Relaxed structures: Mg6SnO8

In Mg6SnO8, one Mg atom in 24 was replaced by Cu, Ag or Au. All runs used one cell of 60 atoms, in which the atoms and the lattice relaxed.

Mg6SnO8 (Fm-3m), relaxed in r2SCAN+rVV10:
{"group": "Fm-3m", "cell": {"a": 8.515}, "sites": [["Mg", "24d", 0, 0.25, 0.25], ["O", "8c", 0.25, 0.25, 0.25], ["O", "24e", 0, 0, 0.2395], ["Sn", "4a", 0, 0, 0]]}

Cu substituting for Mg in Mg6SnO8 (Fm-3m), 1 in 24, spin-polarized, relaxed in HSE06:
{"group": "Cmmm", "cell": {"a": 12.003, "b": 12.048, "c": 8.597}, "sites": [["Cu", "2b", 0, 0.5, 0], ["Mg", "2a", 0, 0, 0], ["Mg", "2c", 0, 0.5, 0.5], ["Mg", "2d", 0, 0, 0.5], ["Mg", "4e", 0.25, 0.25, 0], ["Mg", "4f", 0.25, 0.25, 0.5], ["Mg", "16r", 0.1237, 0.3759, 0.2514], ["Mg", "16r", 0.1253, 0.1251, 0.2501], ["O", "4k", 0, 0, 0.2489], ["O", "4l", 0, 0.5, 0.2639], ["O", "8m", 0.25, 0.25, 0.2479], ["O", "8n", 0, 0.2496, 0.2627], ["O", "8o", 0.2494, 0.5, 0.2367], ["O", "8p", 0.1269, 0.3825, 0], ["O", "8p", 0.1319, 0.1196, 0], ["O", "8q", 0.1195, 0.13, 0.5], ["O", "8q", 0.1207, 0.3675, 0.5], ["Sn", "4g", 0.2489, 0.5, 0], ["Sn", "4j", 0, 0.2495, 0.5]]}

Cu substituting for Mg in Mg6SnO8 (Fm-3m), 1 in 24, spin-polarized, relaxed in PBEsol:
{"group": "Cmmm", "cell": {"a": 12.025, "b": 12.078, "c": 8.621}, "sites": [["Cu", "2b", 0, 0.5, 0], ["Mg", "2a", 0, 0, 0], ["Mg", "2c", 0, 0.5, 0.5], ["Mg", "2d", 0, 0, 0.5], ["Mg", "4e", 0.25, 0.25, 0], ["Mg", "4f", 0.25, 0.25, 0.5], ["Mg", "16r", 0.1233, 0.3762, 0.251], ["Mg", "16r", 0.1254, 0.1252, 0.2502], ["O", "4k", 0, 0, 0.2488], ["O", "4l", 0, 0.5, 0.2649], ["O", "8m", 0.25, 0.25, 0.2475], ["O", "8n", 0, 0.2496, 0.2614], ["O", "8o", 0.2493, 0.5, 0.2378], ["O", "8p", 0.1259, 0.3818, 0], ["O", "8p", 0.1313, 0.1203, 0], ["O", "8q", 0.1202, 0.1293, 0.5], ["O", "8q", 0.1215, 0.3681, 0.5], ["Sn", "4g", 0.2487, 0.5, 0], ["Sn", "4j", 0, 0.2496, 0.5]]}

Cu substituting for Mg in Mg6SnO8 (Fm-3m), 1 in 24, spin-polarized, relaxed in r2SCAN:
{"group": "Cmmm", "cell": {"a": 12.007, "b": 12.055, "c": 8.604}, "sites": [["Cu", "2b", 0, 0.5, 0], ["Mg", "2a", 0, 0, 0], ["Mg", "2c", 0, 0.5, 0.5], ["Mg", "2d", 0, 0, 0.5], ["Mg", "4e", 0.25, 0.25, 0], ["Mg", "4f", 0.25, 0.25, 0.5], ["Mg", "16r", 0.1235, 0.3761, 0.2513], ["Mg", "16r", 0.1254, 0.1252, 0.2501], ["O", "4k", 0, 0, 0.2489], ["O", "4l", 0, 0.5, 0.2644], ["O", "8m", 0.25, 0.25, 0.2479], ["O", "8n", 0, 0.2496, 0.2621], ["O", "8o", 0.2493, 0.5, 0.2372], ["O", "8p", 0.1266, 0.382, 0], ["O", "8p", 0.1315, 0.1199, 0], ["O", "8q", 0.1199, 0.1296, 0.5], ["O", "8q", 0.1211, 0.3678, 0.5], ["Sn", "4g", 0.2489, 0.5, 0], ["Sn", "4j", 0, 0.2496, 0.5]]}

Cu substituting for Mg in Mg6SnO8 (Fm-3m), 1 in 24, spin-polarized, relaxed in r2SCAN+rVV10:
{"group": "Cmmm", "cell": {"a": 11.978, "b": 12.024, "c": 8.578}, "sites": [["Cu", "2b", 0, 0.5, 0], ["Mg", "2a", 0, 0, 0], ["Mg", "2c", 0, 0.5, 0.5], ["Mg", "2d", 0, 0, 0.5], ["Mg", "4e", 0.25, 0.25, 0], ["Mg", "4f", 0.25, 0.25, 0.5], ["Mg", "16r", 0.1235, 0.3761, 0.2512], ["Mg", "16r", 0.1254, 0.1252, 0.2501], ["O", "4k", 0, 0, 0.249], ["O", "4l", 0, 0.5, 0.264], ["O", "8m", 0.25, 0.25, 0.2479], ["O", "8n", 0, 0.2496, 0.2615], ["O", "8o", 0.2494, 0.5, 0.2378], ["O", "8p", 0.1265, 0.3817, 0], ["O", "8p", 0.1312, 0.1201, 0], ["O", "8q", 0.1201, 0.1294, 0.5], ["O", "8q", 0.1213, 0.3682, 0.5], ["Sn", "4g", 0.2489, 0.5, 0], ["Sn", "4j", 0, 0.2496, 0.5]]}

Ag substituting for Mg in Mg6SnO8 (Fm-3m), 1 in 24, spin-polarized, relaxed in HSE06:
{"group": "Cmmm", "cell": {"a": 12.129, "b": 12.198, "c": 8.51}, "sites": [["Ag", "2a", 0, 0, 0], ["Mg", "2b", 0, 0.5, 0], ["Mg", "2c", 0, 0.5, 0.5], ["Mg", "2d", 0, 0, 0.5], ["Mg", "4e", 0.25, 0.25, 0], ["Mg", "4f", 0.25, 0.25, 0.5], ["Mg", "16r", 0.1251, 0.3757, 0.25], ["Mg", "16r", 0.1262, 0.127, 0.2498], ["O", "4k", 0, 0, 0.2538], ["O", "4l", 0, 0.5, 0.2515], ["O", "8m", 0.25, 0.25, 0.2531], ["O", "8n", 0, 0.2501, 0.239], ["O", "8o", 0.249, 0, 0.2609], ["O", "8p", 0.1182, 0.3715, 0], ["O", "8p", 0.1253, 0.1418, 0], ["O", "8q", 0.1306, 0.1182, 0.5], ["O", "8q", 0.1317, 0.3818, 0.5], ["Sn", "4h", 0.2494, 0, 0.5], ["Sn", "4i", 0, 0.253, 0]]}

Ag substituting for Mg in Mg6SnO8 (Fm-3m), 1 in 24, spin-polarized, relaxed in PBEsol:
{"group": "Cmmm", "cell": {"a": 12.161, "b": 12.217, "c": 8.534}, "sites": [["Ag", "2a", 0, 0, 0], ["Mg", "2b", 0, 0.5, 0], ["Mg", "2c", 0, 0.5, 0.5], ["Mg", "2d", 0, 0, 0.5], ["Mg", "4e", 0.25, 0.25, 0], ["Mg", "4f", 0.25, 0.25, 0.5], ["Mg", "16r", 0.1251, 0.3755, 0.25], ["Mg", "16r", 0.1261, 0.1266, 0.2494], ["O", "4k", 0, 0, 0.2547], ["O", "4l", 0, 0.5, 0.2513], ["O", "8m", 0.25, 0.25, 0.2528], ["O", "8n", 0, 0.2498, 0.2402], ["O", "8o", 0.2491, 0, 0.2596], ["O", "8p", 0.1189, 0.3719, 0], ["O", "8p", 0.1262, 0.1409, 0], ["O", "8q", 0.1299, 0.1189, 0.5], ["O", "8q", 0.131, 0.3811, 0.5], ["Sn", "4h", 0.2495, 0, 0.5], ["Sn", "4i", 0, 0.2525, 0]]}

Ag substituting for Mg in Mg6SnO8 (Fm-3m), 1 in 24, spin-polarized, relaxed in r2SCAN:
{"group": "Cmmm", "cell": {"a": 12.139, "b": 12.201, "c": 8.52}, "sites": [["Ag", "2a", 0, 0, 0], ["Mg", "2b", 0, 0.5, 0], ["Mg", "2c", 0, 0.5, 0.5], ["Mg", "2d", 0, 0, 0.5], ["Mg", "4e", 0.25, 0.25, 0], ["Mg", "4f", 0.25, 0.25, 0.5], ["Mg", "16r", 0.1251, 0.3757, 0.25], ["Mg", "16r", 0.1262, 0.1269, 0.2497], ["O", "4k", 0, 0, 0.2552], ["O", "4l", 0, 0.5, 0.2514], ["O", "8m", 0.25, 0.25, 0.253], ["O", "8n", 0, 0.2499, 0.2395], ["O", "8o", 0.249, 0, 0.2603], ["O", "8p", 0.1186, 0.3717, 0], ["O", "8p", 0.1259, 0.1416, 0], ["O", "8q", 0.1303, 0.1186, 0.5], ["O", "8q", 0.1313, 0.3815, 0.5], ["Sn", "4h", 0.2495, 0, 0.5], ["Sn", "4i", 0, 0.2528, 0]]}

Ag substituting for Mg in Mg6SnO8 (Fm-3m), 1 in 24, spin-polarized, relaxed in r2SCAN+rVV10:
{"group": "Cmmm", "cell": {"a": 12.108, "b": 12.169, "c": 8.499}, "sites": [["Ag", "2a", 0, 0, 0], ["Mg", "2b", 0, 0.5, 0], ["Mg", "2c", 0, 0.5, 0.5], ["Mg", "2d", 0, 0, 0.5], ["Mg", "4e", 0.25, 0.25, 0], ["Mg", "4f", 0.25, 0.25, 0.5], ["Mg", "16r", 0.1251, 0.3756, 0.2501], ["Mg", "16r", 0.1262, 0.1269, 0.2497], ["O", "4k", 0, 0, 0.2549], ["O", "4l", 0, 0.5, 0.2512], ["O", "8m", 0.25, 0.25, 0.2528], ["O", "8n", 0, 0.2498, 0.2399], ["O", "8o", 0.249, 0, 0.2598], ["O", "8p", 0.1189, 0.3718, 0], ["O", "8p", 0.1262, 0.1412, 0], ["O", "8q", 0.13, 0.1189, 0.5], ["O", "8q", 0.1311, 0.3813, 0.5], ["Sn", "4h", 0.2494, 0, 0.5], ["Sn", "4i", 0, 0.2527, 0]]}

Au substituting for Mg in Mg6SnO8 (Fm-3m), 1 in 24, spin-polarized, relaxed in HSE06:
{"group": "Cmmm", "cell": {"a": 12.154, "b": 12.238, "c": 8.505}, "sites": [["Au", "2a", 0, 0, 0], ["Mg", "2b", 0, 0.5, 0], ["Mg", "2c", 0, 0.5, 0.5], ["Mg", "2d", 0, 0, 0.5], ["Mg", "4e", 0.25, 0.25, 0], ["Mg", "4f", 0.25, 0.25, 0.5], ["Mg", "16r", 0.1252, 0.3759, 0.2501], ["Mg", "16r", 0.1264, 0.1275, 0.25], ["O", "4k", 0, 0, 0.2552], ["O", "4l", 0, 0.5, 0.2517], ["O", "8m", 0.25, 0.25, 0.2536], ["O", "8n", 0, 0.2501, 0.239], ["O", "8o", 0.2488, 0, 0.2608], ["O", "8p", 0.118, 0.3721, 0], ["O", "8p", 0.1263, 0.1444, 0], ["O", "8q", 0.1307, 0.1181, 0.5], ["O", "8q", 0.1319, 0.3822, 0.5], ["Sn", "4h", 0.2492, 0, 0.5], ["Sn", "4i", 0, 0.254, 0]]}

Au substituting for Mg in Mg6SnO8 (Fm-3m), 1 in 24, spin-polarized, relaxed in PBEsol:
{"group": "Cmmm", "cell": {"a": 12.187, "b": 12.257, "c": 8.526}, "sites": [["Au", "2a", 0, 0, 0], ["Mg", "2b", 0, 0.5, 0], ["Mg", "2c", 0, 0.5, 0.5], ["Mg", "2d", 0, 0, 0.5], ["Mg", "4e", 0.25, 0.25, 0], ["Mg", "4f", 0.25, 0.25, 0.5], ["Mg", "16r", 0.1252, 0.3757, 0.2501], ["Mg", "16r", 0.1263, 0.1271, 0.2495], ["O", "4k", 0, 0, 0.2557], ["O", "4l", 0, 0.5, 0.2516], ["O", "8m", 0.25, 0.25, 0.2534], ["O", "8n", 0, 0.2498, 0.2402], ["O", "8o", 0.2488, 0, 0.2594], ["O", "8p", 0.1187, 0.3724, 0], ["O", "8p", 0.1274, 0.1435, 0], ["O", "8q", 0.13, 0.1187, 0.5], ["O", "8q", 0.1313, 0.3815, 0.5], ["Sn", "4h", 0.2493, 0, 0.5], ["Sn", "4i", 0, 0.2535, 0]]}

Au substituting for Mg in Mg6SnO8 (Fm-3m), 1 in 24, spin-polarized, relaxed in r2SCAN:
{"group": "Cmmm", "cell": {"a": 12.164, "b": 12.241, "c": 8.514}, "sites": [["Au", "2a", 0, 0, 0], ["Mg", "2b", 0, 0.5, 0], ["Mg", "2c", 0, 0.5, 0.5], ["Mg", "2d", 0, 0, 0.5], ["Mg", "4e", 0.25, 0.25, 0], ["Mg", "4f", 0.25, 0.25, 0.5], ["Mg", "16r", 0.1252, 0.3759, 0.2501], ["Mg", "16r", 0.1264, 0.1273, 0.25], ["O", "4k", 0, 0, 0.2567], ["O", "4l", 0, 0.5, 0.2516], ["O", "8m", 0.25, 0.25, 0.2535], ["O", "8n", 0, 0.2499, 0.2395], ["O", "8o", 0.2488, 0, 0.2601], ["O", "8p", 0.1183, 0.3722, 0], ["O", "8p", 0.1271, 0.1442, 0], ["O", "8q", 0.1305, 0.1185, 0.5], ["O", "8q", 0.1315, 0.3818, 0.5], ["Sn", "4h", 0.2493, 0, 0.5], ["Sn", "4i", 0, 0.2537, 0]]}

Au substituting for Mg in Mg6SnO8 (Fm-3m), 1 in 24, spin-polarized, relaxed in r2SCAN+rVV10:
{"group": "Cmmm", "cell": {"a": 12.13, "b": 12.206, "c": 8.494}, "sites": [["Au", "2a", 0, 0, 0], ["Mg", "2b", 0, 0.5, 0], ["Mg", "2c", 0, 0.5, 0.5], ["Mg", "2d", 0, 0, 0.5], ["Mg", "4e", 0.25, 0.25, 0], ["Mg", "4f", 0.25, 0.25, 0.5], ["Mg", "16r", 0.1252, 0.3758, 0.25], ["Mg", "16r", 0.1263, 0.1273, 0.25], ["O", "4k", 0, 0, 0.257], ["O", "4l", 0, 0.5, 0.2515], ["O", "8m", 0.25, 0.25, 0.2534], ["O", "8n", 0, 0.2498, 0.24], ["O", "8o", 0.2488, 0, 0.2596], ["O", "8p", 0.1186, 0.3724, 0], ["O", "8p", 0.1273, 0.1438, 0], ["O", "8q", 0.1303, 0.1188, 0.5], ["O", "8q", 0.1313, 0.3816, 0.5], ["Sn", "4h", 0.2493, 0, 0.5], ["Sn", "4i", 0, 0.2536, 0]]}
